Relaxed structures from a DFT study of C on Si's site near the interface of SiO2 on the polar faces of 4H-SiC

They can include metastable forms and reference structures, such as a clean host or a free molecule. Learned potentials proposed many of the starting structures, and made any amorphous part.

A periodic cell (C92H8O63Si119, charge -2), relaxed in r2SCAN:
282
Lattice="11.0972 0 0 -0.4268 11.089 0 -0.8096 0.6209 25.9901" pbc="T T T"
C 4.054 4.616 0.51
C 3.161 7.613 0.643
C 4.933 1.616 0.656
C 0.969 5.28 0.72
C 6.146 6.844 0.701
C 8.271 9.01 0.708
C 10.847 0.09 0.776
C 7.961 1.021 0.755
C 1.881 2.355 0.772
C 10.011 3.028 0.795
C 7.03 3.871 0.783
C 9.178 6.048 0.813
C 0.178 8.273 0.805
C 5.309 9.801 0.804
C 2.316 10.543 0.775
Si 2.746 5.836 1.186
Si 3.619 2.876 1.251
Si 5.734 5.11 1.309
Si 7.042 10.302 1.312
Si 1.453 0.636 1.415
Si 6.599 2.158 1.367
Si 0.605 3.561 1.394
Si 8.735 4.301 1.406
Si -0.227 6.565 1.437
Si 7.844 7.301 1.362
Si 4.872 8.07 1.353
Si 1.88 8.806 1.375
Si 9.979 9.476 1.405
Si 4.035 11.025 1.384
Si 9.631 1.34 1.526
C 2.748 5.827 3.128
C 6.597 2.132 3.245
C 3.615 2.876 3.168
C 5.721 5.09 3.198
C 7.855 7.297 3.219
C 4.867 8.059 3.227
C 7.054 10.295 3.226
C 1.458 0.634 3.288
C 0.619 3.594 3.258
C 8.735 4.336 3.269
C -0.215 6.547 3.268
C 1.883 8.799 3.26
C 9.989 9.477 3.266
C 4.037 11.021 3.254
C 9.605 1.354 3.356
Si 2.337 4.11 3.828
Si 4.443 6.324 3.831
Si 6.183 0.407 3.879
Si 3.175 1.155 3.883
Si 0.214 1.885 3.938
Si 8.307 2.61 3.916
Si 5.306 3.365 3.853
Si 10.446 4.833 3.906
Si 7.436 5.579 3.871
Si 1.481 7.056 3.862
Si 9.567 7.752 3.938
Si 6.593 8.55 3.852
Si 3.588 9.294 3.88
Si 0.557 9.994 3.957
Si 8.773 10.697 3.978
C 5.304 3.352 5.749
C 2.349 4.116 5.736
C 4.443 6.332 5.73
C 9.524 7.603 5.699
C 6.579 8.545 5.741
C 6.212 0.387 5.763
C 3.179 1.155 5.774
C 0.221 1.913 5.793
C 8.312 2.608 5.785
C 10.457 4.804 5.775
C 7.401 5.552 5.751
C 1.475 7.055 5.75
C 3.558 9.302 5.766
C 0.469 10.036 5.87
C 8.873 10.695 5.876
Si -0.269 6.577 6.339
Si 7.892 7.3 6.331
Si 1.42 0.646 6.442
Si 9.642 1.351 6.425
Si 6.605 2.121 6.376
Si 3.606 2.871 6.384
Si 0.644 3.617 6.38
Si 8.728 4.346 6.362
Si 5.716 5.087 6.357
Si 2.749 5.842 6.376
Si 4.867 8.065 6.365
Si 1.818 8.801 6.392
Si 7.097 10.239 6.398
Si 4.043 11.016 6.388
C 10.193 10.258 6.687
C 10.029 9.599 8.136
C 5.721 5.113 8.246
C -0.215 6.583 8.233
C 7.856 7.334 8.222
C 1.512 0.698 8.32
C 9.566 1.433 8.286
C 6.58 2.131 8.264
C 3.617 2.895 8.29
C 0.65 3.636 8.267
C 8.729 4.37 8.25
C 2.759 5.847 8.279
C 4.88 8.069 8.263
C 1.901 8.805 8.278
C 7.024 10.285 8.285
C 4.044 11.022 8.289
Si 6.996 3.865 8.829
Si 9.161 6.131 8.804
Si 0.164 8.332 8.821
Si 8.34 9.058 8.821
Si -0.657 11.285 8.812
Si 7.883 0.93 8.908
Si 4.884 1.657 8.93
Si 1.917 2.414 8.928
Si 10.038 3.127 8.852
Si 4.034 4.617 8.91
Si 1.045 5.363 8.894
Si 6.169 6.841 8.868
Si 3.179 7.575 8.902
Si 5.321 9.787 8.905
Si 2.333 10.535 8.909
C 10.055 3.12 10.719
C 6.986 3.862 10.69
C 9.16 6.134 10.665
C 0.18 8.326 10.749
C 7.88 0.937 10.826
C 1.912 2.432 10.841
C 4.039 4.624 10.828
C 1.052 5.364 10.817
C 6.167 6.844 10.778
C 3.19 7.582 10.818
C 8.317 9.066 10.755
C 5.315 9.795 10.821
C 2.331 10.538 10.805
C -0.662 11.303 10.781
C 4.882 1.663 10.87
Si 8.734 4.374 11.096
Si 1.465 0.692 11.396
Si 9.6 1.438 11.431
Si 6.609 2.176 11.442
Si 5.774 5.109 11.382
Si 2.762 5.859 11.445
Si -0.261 6.59 11.366
Si 7.89 7.325 11.357
Si 4.901 8.073 11.447
Si 1.886 8.815 11.393
Si 10.019 9.578 11.366
Si 7.033 10.29 11.413
Si 3.603 2.915 11.495
Si 0.606 3.644 11.451
Si 4.024 11.008 11.468
C 8.737 4.359 12.825
C 1.479 0.694 13.27
C 5.815 5.097 13.274
C -0.285 6.556 13.284
C 7.902 7.294 13.271
C 1.873 8.81 13.284
C 10.017 9.579 13.255
C 7.025 10.291 13.318
C 9.584 1.472 13.436
C 6.621 2.191 13.387
C 0.565 3.645 13.419
C 2.782 5.873 13.363
C 4.918 8.068 13.404
C 4.021 10.993 13.401
C 3.586 2.935 13.47
Si 10.196 4.817 13.845
Si 7.637 5.462 13.792
Si 9.597 7.837 13.83
Si 8.359 2.897 13.879
Si 4.552 6.314 13.918
Si 1.416 7.089 13.886
Si 6.663 8.542 13.95
Si 0.616 10.061 13.876
Si 8.732 10.795 13.92
Si 6.173 0.439 13.951
Si 3.164 1.16 13.96
Si 0.224 1.89 13.99
Si 5.35 3.426 13.96
Si 2.249 4.209 14.039
Si 3.553 9.229 14.017
C 8.72 4.436 15.15
H 1.255 7.159 15.335
O 9.539 7.96 15.47
O 0.671 10.22 15.533
O 6.066 0.439 15.578
O 2.961 1.036 15.6
O 5.511 3.635 15.602
O 4.782 6.178 15.559
O 6.985 8.576 15.594
O 3.323 8.954 15.648
O 8.733 10.534 15.562
O 0.428 1.671 15.664
O 2.004 4.486 15.669
Si 8.486 9.02 16.116
Si 1.531 0.554 16.214
H 8.703 4.481 16.236
Si 5.186 4.928 16.516
Si 6.215 0.756 17.133
H 10.387 1.734 17.078
Si 2.404 5.141 17.098
O 2.439 6.758 17.105
Si 3.076 8.255 17.099
O 7.437 1.795 17.325
O 3.887 4.586 17.424
O 4.877 1.462 17.737
O 6.277 5.294 17.653
O 8.753 8.963 17.689
O 4.537 8.187 17.782
O 1.22 11.509 17.823
O 10.008 1.531 17.948
O 6.073 10.418 17.868
O 2.091 9.11 18.067
O 1.505 4.592 18.332
Si 8.601 2.153 18.385
O 8.721 3.776 18.525
Si 5.574 9.074 18.628
O 8.948 6.485 18.697
Si 8.389 7.995 18.924
Si 1.478 10.333 18.934
O 6.777 8.073 19.037
Si 4.555 2.22 19.136
Si 5.88 5.045 19.244
O 2.993 2.608 19.281
O 5.49 3.488 19.406
Si 8.699 5.081 19.485
Si 1.882 3.713 19.654
H 4.831 5.938 19.724
O 0.069 10.02 19.654
O 8.159 1.451 19.778
O 4.85 9.556 19.977
O 7.223 5.238 20.132
O 0.523 3.006 20.188
O 2.508 10.679 20.161
O 4.973 1.167 20.28
O 9.045 8.595 20.26
O 9.796 4.872 20.646
Si 4.06 10.771 20.67
Si 10.092 9.69 20.819
O 2.434 4.655 20.882
Si 8.664 1.165 21.283
Si -0.518 3.605 21.295
O 9.252 10.985 21.306
O 9.523 2.474 21.721
O 1.047 6.695 21.759
O -0.241 9.01 22.072
O 7.343 0.933 22.207
Si 1.654 5.248 22.187
O 4.519 10.675 22.218
O 0.413 4.213 22.493
Si 0.186 7.626 22.773
Si 5.62 11.522 23.081
O 9.959 6.775 23.201
O 2.534 5.505 23.513
O 5.214 1.57 23.833
O 8.839 4.431 24.101
O 1.136 7.911 24.052
O 4.088 3.684 24.224
O 9.761 2.009 24.321
O 5.072 5.977 24.309
O 3.921 8.163 24.274
O 6.661 8.238 24.284
O 2.379 10.102 24.346
O 8.7 10.364 24.336
O 6.159 10.639 24.299
O -0.004 11.221 24.345
O 2.622 1.561 24.375
Si 9.587 5.853 24.48
Si 3.674 5.162 24.629
Si 4.069 2.192 24.772
Si 5.309 7.498 24.837
Si 2.433 8.55 24.793
Si 7.31 9.658 24.856
Si 1.494 11.303 24.932
Si 9.629 11.607 24.913
Si 8.8 3.098 25.068
O 7.447 2.115 25.337
O -0.088 5.647 25.272
O 8.537 6.736 25.347
H 0.989 2.973 25.668
H 6.254 4.478 25.679
H -0.646 8.86 25.7
H 4.48 10.438 25.701

A periodic cell (C92H8O63Si119, charge -2), relaxed in r2SCAN:
282
Lattice="11.0972 0 0 -0.4268 11.089 0 -0.8096 0.6209 25.9901" pbc="T T T"
C 4.05 4.644 0.515
C 3.152 7.638 0.644
C 7.947 1.055 0.734
C 4.921 1.642 0.654
C 0.959 5.316 0.747
C 6.15 6.877 0.718
C 8.263 9.042 0.707
C 10.835 0.124 0.768
C 1.87 2.385 0.779
C 10.002 3.071 0.779
C 7.023 3.903 0.785
C 9.171 6.083 0.828
C 0.165 8.303 0.815
C 5.284 9.825 0.776
C 2.299 10.57 0.77
Si 2.742 5.862 1.191
Si 3.611 2.902 1.253
Si 5.732 5.141 1.315
Si 7.012 10.333 1.282
Si 1.438 0.662 1.413
Si 6.588 2.186 1.364
Si 0.591 3.59 1.402
Si 8.728 4.334 1.407
Si 7.851 7.342 1.384
Si 4.863 8.1 1.353
Si 1.872 8.831 1.376
Si 9.966 9.515 1.405
Si 4.018 11.048 1.378
Si 9.618 1.383 1.502
Si -0.241 6.604 1.467
C 2.745 5.848 3.128
C 6.584 2.161 3.24
C 3.608 2.9 3.172
C 5.725 5.124 3.206
C 4.863 8.084 3.226
C 7.009 10.324 3.174
C 4.014 11.042 3.246
C 1.442 0.66 3.289
C 9.592 1.415 3.315
C 0.606 3.623 3.271
C 8.729 4.376 3.269
C -0.238 6.599 3.314
C 7.881 7.346 3.263
C 1.875 8.819 3.258
C 9.966 9.553 3.267
Si 2.329 4.13 3.831
Si 4.442 6.352 3.834
Si 6.156 0.435 3.877
Si 3.157 1.171 3.872
Si 0.185 1.902 3.936
Si 8.292 2.648 3.908
Si 5.301 3.394 3.852
Si 10.437 4.866 3.918
Si 7.444 5.622 3.87
Si 1.491 7.076 3.87
Si 6.583 8.597 3.851
Si 3.582 9.313 3.891
Si 9.591 7.873 3.965
Si 0.55 10.015 3.955
Si 8.686 10.79 3.953
C 5.297 3.396 5.747
C 2.336 4.12 5.737
C 4.458 6.349 5.733
C 1.519 7.048 5.746
C 6.577 8.596 5.74
C 8.565 10.903 5.714
C 6.099 0.438 5.761
C 3.12 1.147 5.766
C 0.168 1.906 5.801
C 8.273 2.698 5.778
C 10.449 4.875 5.785
C 7.468 5.661 5.754
C 3.58 9.296 5.773
C 9.679 7.935 5.865
C 0.499 9.937 5.864
Si 1.396 0.619 6.404
Si 9.527 1.383 6.356
Si 6.575 2.147 6.366
Si 3.59 2.877 6.382
Si 0.622 3.63 6.378
Si 8.732 4.401 6.373
Si 5.746 5.135 6.358
Si 2.77 5.836 6.38
Si -0.188 6.644 6.413
Si 7.914 7.418 6.366
Si 4.881 8.084 6.367
Si 1.841 8.768 6.428
Si 7.019 10.328 6.364
Si 3.995 11.02 6.388
C -0.54 9.014 6.674
C 10.061 9.489 8.13
C 9.57 1.397 8.245
C 5.736 5.114 8.245
C 7.875 7.34 8.238
C 1.474 0.657 8.291
C 6.578 2.131 8.258
C 3.612 2.878 8.285
C 0.65 3.617 8.261
C 8.733 4.364 8.257
C 2.77 5.832 8.285
C -0.197 6.539 8.277
C 4.897 8.06 8.267
C 1.947 8.785 8.307
C 7.007 10.287 8.273
C 4.028 11.019 8.29
Si 10.04 3.098 8.835
Si 7 3.857 8.829
Si 9.177 6.114 8.824
Si 0.213 8.286 8.807
Si 8.338 9.067 8.819
Si -0.68 11.224 8.825
Si 7.878 0.914 8.89
Si 4.885 1.645 8.925
Si 1.904 2.384 8.91
Si 4.042 4.602 8.908
Si 1.061 5.329 8.912
Si 6.181 6.84 8.876
Si 3.205 7.56 8.917
Si 5.316 9.784 8.904
Si 2.333 10.509 8.91
C 10.059 3.088 10.707
C 6.992 3.845 10.689
C 9.17 6.114 10.679
C 7.881 0.92 10.814
C 1.912 2.397 10.827
C 4.049 4.6 10.825
C 1.066 5.329 10.829
C 6.178 6.827 10.783
C 3.207 7.554 10.83
C 0.211 8.28 10.773
C 8.322 9.047 10.754
C 5.318 9.777 10.822
C 2.333 10.515 10.806
C -0.666 11.248 10.757
C 4.886 1.643 10.866
Si 8.742 4.35 11.094
Si 1.469 0.658 11.386
Si 9.597 1.408 11.417
Si 6.613 2.157 11.437
Si 0.611 3.611 11.447
Si 5.782 5.089 11.382
Si -0.243 6.563 11.381
Si 7.898 7.305 11.364
Si 1.897 8.785 11.404
Si 10.034 9.523 11.366
Si 7.038 10.271 11.41
Si 3.606 2.891 11.487
Si 2.774 5.833 11.452
Si 4.911 8.054 11.454
Si 4.028 10.988 11.467
C 8.747 4.333 12.823
C 1.477 0.667 13.259
C 5.823 5.075 13.274
C -0.276 6.525 13.3
C 7.91 7.271 13.278
C 1.887 8.787 13.295
C 10.025 9.55 13.255
C 7.031 10.271 13.316
C 9.592 1.442 13.419
C 6.627 2.169 13.382
C 0.572 3.616 13.415
C 2.792 5.849 13.369
C 4.927 8.048 13.411
C 4.027 10.973 13.401
C 3.589 2.912 13.463
Si 10.204 4.787 13.848
Si 7.646 5.435 13.791
Si 9.606 7.809 13.838
Si 8.365 2.87 13.871
Si 4.561 6.293 13.921
Si 1.427 7.065 13.894
Si 0.623 10.033 13.876
Si 8.74 10.769 13.912
Si 6.179 0.419 13.95
Si 3.166 1.137 13.951
Si 0.228 1.863 13.983
Si 5.355 3.404 13.956
Si 2.254 4.184 14.04
Si 6.671 8.522 13.954
Si 3.563 9.209 14.025
C 8.726 4.399 15.148
H 1.27 7.138 15.343
O 9.546 7.943 15.478
O 0.676 10.199 15.533
O 6.071 0.426 15.577
O 2.96 1.02 15.59
O 5.512 3.612 15.599
O 4.792 6.157 15.562
O 6.993 8.564 15.598
O 8.742 10.52 15.556
O 0.425 1.647 15.657
O 2.007 4.464 15.67
O 3.336 8.941 15.657
Si 8.494 9.008 16.117
Si 1.533 0.535 16.21
H 8.705 4.441 16.234
Si 5.191 4.904 16.515
Si 6.216 0.749 17.133
H 10.386 1.718 17.075
Si 2.409 5.123 17.097
O 2.451 6.74 17.109
Si 3.082 8.239 17.105
O 7.439 1.787 17.322
O 3.891 4.563 17.423
O 4.878 1.46 17.734
O 6.283 5.273 17.651
O 8.759 8.961 17.692
O 4.541 8.174 17.794
O 1.229 11.497 17.818
O 10.01 1.524 17.947
O 6.069 10.412 17.872
O 2.091 9.094 18.069
O 1.51 4.58 18.333
Si 8.603 2.15 18.382
O 8.727 3.772 18.52
Si 5.578 9.066 18.635
O 8.953 6.482 18.696
Si 8.396 7.992 18.926
Si 1.482 10.323 18.932
O 6.784 8.069 19.039
Si 4.557 2.213 19.137
Si 5.886 5.034 19.242
O 2.997 2.602 19.293
O 5.494 3.479 19.413
Si 8.705 5.077 19.481
Si 1.886 3.708 19.661
H 4.836 5.93 19.718
O 0.069 10.023 19.65
O 8.157 1.454 19.776
O 4.857 9.544 19.988
O 7.228 5.231 20.129
O 0.528 3.001 20.197
O 2.513 10.668 20.159
O 4.979 1.154 20.275
O 9.053 8.591 20.262
O 9.801 4.871 20.643
Si 4.064 10.762 20.671
Si 10.093 9.695 20.816
O 2.431 4.66 20.885
Si 8.66 1.168 21.282
Si -0.516 3.605 21.299
O 9.245 10.986 21.301
O 9.521 2.476 21.721
O 1.04 6.7 21.761
O -0.233 9.026 22.071
O 7.337 0.941 22.204
Si 1.65 5.255 22.19
O 4.518 10.676 22.221
O 0.41 4.218 22.497
Si 0.189 7.642 22.775
Si 5.613 11.537 23.08
O 9.956 6.807 23.212
O 2.53 5.517 23.516
O 5.197 1.584 23.821
O 1.144 7.925 24.049
O 8.834 4.475 24.092
O 4.099 3.711 24.23
O 9.748 2.044 24.319
O 5.066 6.009 24.32
O 3.923 8.197 24.288
O 6.658 8.265 24.284
O 2.362 10.127 24.341
O 8.694 10.393 24.333
O 6.155 10.668 24.307
O -0.015 11.258 24.335
O 2.611 1.59 24.374
Si 9.576 5.894 24.493
Si 3.673 5.186 24.634
Si 4.063 2.215 24.77
Si 5.31 7.529 24.848
Si 2.429 8.576 24.796
Si 7.307 9.684 24.856
Si 1.48 11.332 24.927
Si 9.619 11.641 24.906
Si 8.787 3.14 25.055
O 7.426 2.167 25.318
O -0.105 5.699 25.297
O 8.525 6.775 25.362
H 0.974 3.005 25.675
H 6.248 4.511 25.682
H -0.661 8.875 25.711
H 4.427 10.452 25.675

A periodic cell (C92H8O63Si119, charge -1, net moment 1 μB), relaxed in r2SCAN:
282
Lattice="11.0972 0 0 -0.4268 11.089 0 -0.8096 0.6209 25.9901" pbc="T T T"
C 4.074 4.64 0.508
C 4.947 1.636 0.65
C 3.186 7.627 0.623
C 6.178 6.866 0.709
C 8.293 9.03 0.712
C 10.865 0.114 0.767
C 7.976 1.038 0.755
C 1.9 2.393 0.754
C 10.026 3.045 0.807
C 7.047 3.89 0.783
C 0.982 5.309 0.752
C 9.195 6.068 0.834
C 0.196 8.29 0.806
C 5.324 9.819 0.797
C 2.332 10.564 0.757
Si 3.639 2.903 1.24
Si 2.766 5.859 1.182
Si 5.754 5.133 1.302
Si 4.892 8.087 1.342
Si 1.91 8.819 1.347
Si 7.054 10.319 1.303
Si 1.475 0.671 1.382
Si 6.61 2.174 1.358
Si 0.619 3.582 1.399
Si 8.75 4.316 1.408
Si 7.873 7.327 1.378
Si 10.004 9.503 1.394
Si 4.047 11.043 1.371
Si 9.646 1.352 1.523
Si -0.219 6.598 1.466
C 2.761 5.848 3.13
C 1.485 0.688 3.244
C 6.608 2.149 3.24
C 3.636 2.906 3.162
C 5.745 5.116 3.199
C 4.892 8.071 3.218
C 1.925 8.803 3.217
C 7.063 10.306 3.223
C 4.05 11.037 3.244
C 0.626 3.618 3.272
C 8.747 4.351 3.276
C -0.224 6.594 3.323
C 7.901 7.329 3.262
C 10.039 9.532 3.261
C 9.613 1.365 3.363
Si 5.326 3.39 3.846
Si 2.353 4.131 3.825
Si 4.459 6.344 3.828
Si 6.188 0.424 3.87
Si 3.197 1.183 3.863
Si 0.227 1.895 3.929
Si 8.315 2.619 3.901
Si 10.453 4.859 3.904
Si 7.456 5.599 3.866
Si 1.508 7.088 3.86
Si 6.599 8.566 3.854
Si 3.615 9.306 3.874
Si 0.665 10.044 3.923
Si 9.602 7.866 3.951
Si 8.777 10.706 3.959
C 5.337 3.389 5.745
C 2.352 4.134 5.735
C 4.461 6.339 5.731
C 1.505 7.092 5.75
C 6.587 8.549 5.747
C 0.788 10.088 5.712
C 6.191 0.412 5.758
C 3.222 1.207 5.759
C 0.218 1.906 5.797
C 8.325 2.589 5.778
C 10.44 4.897 5.778
C 7.46 5.591 5.754
C 3.648 9.294 5.762
C 9.568 7.984 5.874
C 8.803 10.591 5.879
Si 1.507 0.643 6.369
Si 9.622 1.325 6.392
Si 6.601 2.129 6.377
Si 3.631 2.904 6.382
Si 0.641 3.644 6.377
Si 8.742 4.347 6.374
Si 5.741 5.115 6.361
Si 2.761 5.855 6.378
Si -0.22 6.658 6.38
Si 7.865 7.338 6.383
Si 4.891 8.062 6.373
Si 1.906 8.846 6.358
Si 7.021 10.251 6.411
Si 4.046 11.026 6.379
C 9.588 9.408 6.563
C 9.928 9.509 8.1
C 5.72 5.107 8.247
C -0.221 6.583 8.247
C 1.476 0.67 8.274
C 9.572 1.385 8.257
C 6.578 2.124 8.261
C 3.61 2.888 8.285
C 0.639 3.632 8.257
C 8.728 4.35 8.252
C 2.753 5.843 8.279
C 7.838 7.315 8.254
C 4.876 8.059 8.272
C 1.9 8.802 8.264
C 6.989 10.274 8.298
C 4.027 11.021 8.283
Si 10.037 3.099 8.843
Si 6.987 3.854 8.836
Si 9.152 6.112 8.823
Si 0.167 8.325 8.824
Si -0.676 11.231 8.83
Si 7.866 0.909 8.908
Si 4.875 1.649 8.931
Si 1.9 2.394 8.908
Si 4.025 4.608 8.914
Si 1.046 5.351 8.902
Si 6.147 6.824 8.894
Si 3.17 7.571 8.905
Si 8.27 9.035 8.883
Si 5.29 9.781 8.92
Si 2.318 10.523 8.895
C 10.042 3.09 10.708
C 6.974 3.846 10.691
C 9.148 6.114 10.675
C 0.166 8.31 10.746
C 7.866 0.917 10.823
C 1.895 2.406 10.823
C 4.026 4.608 10.826
C 1.04 5.344 10.816
C 6.149 6.825 10.794
C 3.176 7.567 10.819
C 8.279 9.04 10.792
C 5.294 9.78 10.829
C 2.318 10.524 10.793
C -0.682 11.25 10.753
C 4.87 1.648 10.867
Si 8.723 4.35 11.1
Si 1.455 0.666 11.385
Si 9.58 1.412 11.427
Si 6.595 2.16 11.447
Si 0.594 3.62 11.447
Si 5.758 5.088 11.392
Si -0.271 6.57 11.375
Si 7.867 7.296 11.385
Si 1.874 8.802 11.395
Si 9.995 9.538 11.38
Si 7.006 10.274 11.435
Si 3.588 2.897 11.492
Si 2.751 5.844 11.451
Si 4.883 8.057 11.462
Si 4.007 10.996 11.472
C 8.727 4.336 12.826
C 1.459 0.673 13.253
C 5.803 5.076 13.278
C -0.297 6.537 13.288
C 7.887 7.268 13.289
C 1.859 8.794 13.281
C 10.001 9.556 13.258
C 7.007 10.276 13.33
C 9.575 1.446 13.42
C 6.609 2.172 13.386
C 0.554 3.624 13.41
C 2.77 5.856 13.363
C 4.904 8.051 13.411
C 4.005 10.977 13.401
C 3.57 2.917 13.463
Si 10.186 4.794 13.846
Si 7.625 5.435 13.802
Si 9.583 7.814 13.843
Si 8.348 2.873 13.878
Si 4.54 6.295 13.926
Si 1.406 7.073 13.89
Si 0.602 10.042 13.876
Si 8.717 10.775 13.924
Si 6.156 0.424 13.963
Si 3.146 1.143 13.953
Si 0.212 1.87 13.984
Si 5.335 3.407 13.964
Si 2.235 4.192 14.042
Si 6.648 8.524 13.965
Si 3.538 9.213 14.024
C 8.713 4.404 15.151
H 1.245 7.148 15.339
O 9.53 7.948 15.479
O 0.657 10.208 15.528
O 6.047 0.432 15.585
O 2.942 1.023 15.589
O 5.496 3.616 15.601
O 4.775 6.159 15.561
O 6.977 8.564 15.604
O 3.307 8.941 15.648
O 8.725 10.521 15.562
O 0.414 1.655 15.652
O 1.986 4.473 15.666
Si 8.478 9.01 16.128
Si 1.517 0.54 16.215
H 8.696 4.445 16.237
Si 5.174 4.908 16.522
Si 6.206 0.75 17.143
H 10.379 1.743 17.077
Si 2.39 5.128 17.1
O 2.433 6.745 17.101
Si 3.068 8.243 17.106
O 7.43 1.789 17.324
O 3.871 4.566 17.42
O 4.867 1.458 17.742
O 6.267 5.276 17.653
O 8.748 8.96 17.699
O 4.532 8.181 17.781
O 1.214 11.499 17.82
O 10.002 1.53 17.944
O 6.066 10.411 17.872
O 2.083 9.101 18.068
O 1.493 4.581 18.333
Si 8.595 2.153 18.385
O 8.718 3.775 18.522
Si 5.567 9.067 18.634
O 8.944 6.484 18.703
Si 8.384 7.992 18.936
Si 1.473 10.325 18.937
O 6.771 8.067 19.041
Si 4.545 2.214 19.144
Si 5.874 5.038 19.248
O 2.983 2.599 19.287
O 5.479 3.482 19.414
Si 8.695 5.079 19.488
O 0.06 10.016 19.649
Si 1.875 3.705 19.659
H 4.825 5.934 19.721
O 8.158 1.452 19.778
O 4.841 9.546 19.982
O 7.218 5.232 20.133
O 0.517 3.002 20.199
O 2.502 10.672 20.164
O 4.968 1.159 20.285
O 9.038 8.595 20.271
O 9.791 4.872 20.651
Si 4.055 10.764 20.674
Si 10.088 9.692 20.819
O 2.43 4.652 20.882
Si 8.665 1.167 21.282
Si -0.523 3.607 21.303
O 9.254 10.99 21.309
O 9.516 2.479 21.731
O 1.05 6.697 21.758
O -0.234 9.021 22.072
O 7.346 0.929 22.207
Si 1.655 5.25 22.185
O 4.52 10.671 22.223
O 0.41 4.22 22.5
Si 0.2 7.639 22.769
Si 5.623 11.522 23.076
O 9.972 6.799 23.22
O 2.542 5.51 23.512
O 5.227 1.575 23.832
O 1.163 7.925 24.041
O 8.849 4.462 24.123
O 4.12 3.705 24.227
O 9.78 2.038 24.324
O 5.09 5.997 24.314
O 3.956 8.191 24.271
O 6.692 8.252 24.284
O 2.399 10.122 24.332
O 8.715 10.387 24.336
O 6.167 10.65 24.306
O 0.01 11.242 24.335
O 2.633 1.587 24.366
Si 9.596 5.886 24.498
Si 3.691 5.181 24.619
Si 4.085 2.21 24.761
Si 5.338 7.518 24.834
Si 2.46 8.568 24.773
Si 7.327 9.677 24.852
Si 1.511 11.324 24.912
Si 9.645 11.631 24.901
Si 8.814 3.12 25.071
O 7.465 2.132 25.342
O -0.086 5.691 25.306
O 8.547 6.766 25.372
H 1.008 3.04 25.649
H 6.273 4.499 25.679
H -0.642 8.854 25.702
H 4.495 10.455 25.694
